Relaxed surfaces of Ca2Sn3O8 (C2/m)

Miller indices refer to the conventional cell with roughly a = 11.3 Å, b = 6.3 Å, c = 5.4 Å, beta = 111.5°. A slab's termination, or an adsorbate's site, needn't be the most stable one. Unless it was free, the lattice is the bulk crystal's, which may come from another functional.

A (100) slab (4 Ca, 16 O and 6 Sn atoms), relaxed in r2SCAN:
26
Lattice="5.3354 0 0 0 6.3488 0 0 0 25.0118" pbc="T T F"
Ca 3.293 0 7.909
O 0.023 0 8.592
O 2.416 1.745 8.761
O 5.116 3.174 8.789
O 2.416 4.604 8.761
Sn 0.685 1.54 9.811
Sn 0.685 4.809 9.811
Sn 3.354 3.174 9.878
O 1.409 0 10.946
O 1.545 3.174 10.935
O 4.347 1.747 11.006
O 4.347 4.602 11.006
Ca 3.367 0 12.191
Ca 5.305 3.174 12.821
O 4.325 1.428 14.006
O 4.325 4.921 14.006
O 1.791 0 14.077
O 1.928 3.174 14.066
Sn 5.318 0 15.134
Sn 2.651 1.634 15.201
Sn 2.651 4.715 15.201
O 3.556 0 16.223
O 0.921 1.43 16.25
O 0.921 4.919 16.25
O 3.313 3.174 16.42
Ca 0.044 3.174 17.103

A (31-1) slab (8 Ca, 32 O and 12 Sn atoms), relaxed in r2SCAN:
52
Lattice="7.035 0 0 0.3341 8.2862 0 0 0 26.655" pbc="T T F"
O 2.12 0.275 7.527
O 5.202 0.894 7.697
Sn 3.445 1.707 8.038
O 1.88 3.126 7.991
O 4.496 3.483 8.354
Ca 6.706 2.42 8.59
Sn 2.921 4.63 8.802
Ca 5.975 7.312 8.775
O 1.191 5.922 8.975
O 3.885 6.372 9.173
Sn 2.304 7.744 9.341
O 0.2 0.447 9.784
O 3.207 0.969 9.951
O 6.683 3.665 10.579
O 2.632 4.323 10.777
Sn 0.806 5.278 11.015
O 6.295 6.644 11.107
O 1.984 7.032 11.391
Sn 0.013 0.006 11.782
Ca 3.177 2.3 11.807
Ca 4.172 5.967 11.796
O 5.371 1.223 12.13
O 1.039 1.672 12.437
Sn 6.507 3.013 12.506
O 4.719 3.979 12.87
O 0.646 4.622 12.943
O 4.193 7.201 13.712
O 7.154 7.845 13.785
Sn 5.032 0.525 14.149
O 3.465 1.865 14.218
O 6.168 2.314 14.525
Ca 1.327 1.238 14.848
Sn 4.491 3.532 14.873
Ca 0.666 5.857 14.86
O 2.855 4.792 15.264
O 5.578 5.179 15.548
Sn 4.032 6.545 15.64
O 2.207 7.501 15.878
O 5.191 8.158 16.077
O 1.298 2.569 16.704
O 4.305 3.09 16.871
Sn 2.534 4.079 17.314
O 0.953 5.452 17.482
O 3.647 5.902 17.68
Ca 5.898 4.512 17.88
Sn 1.917 7.194 17.853
Ca 4.834 1.118 18.066
O 0.008 0.055 18.301
Sn 1.06 1.83 18.617
O 2.625 0.412 18.665
O 6.337 2.644 18.958
O 2.384 3.262 19.128
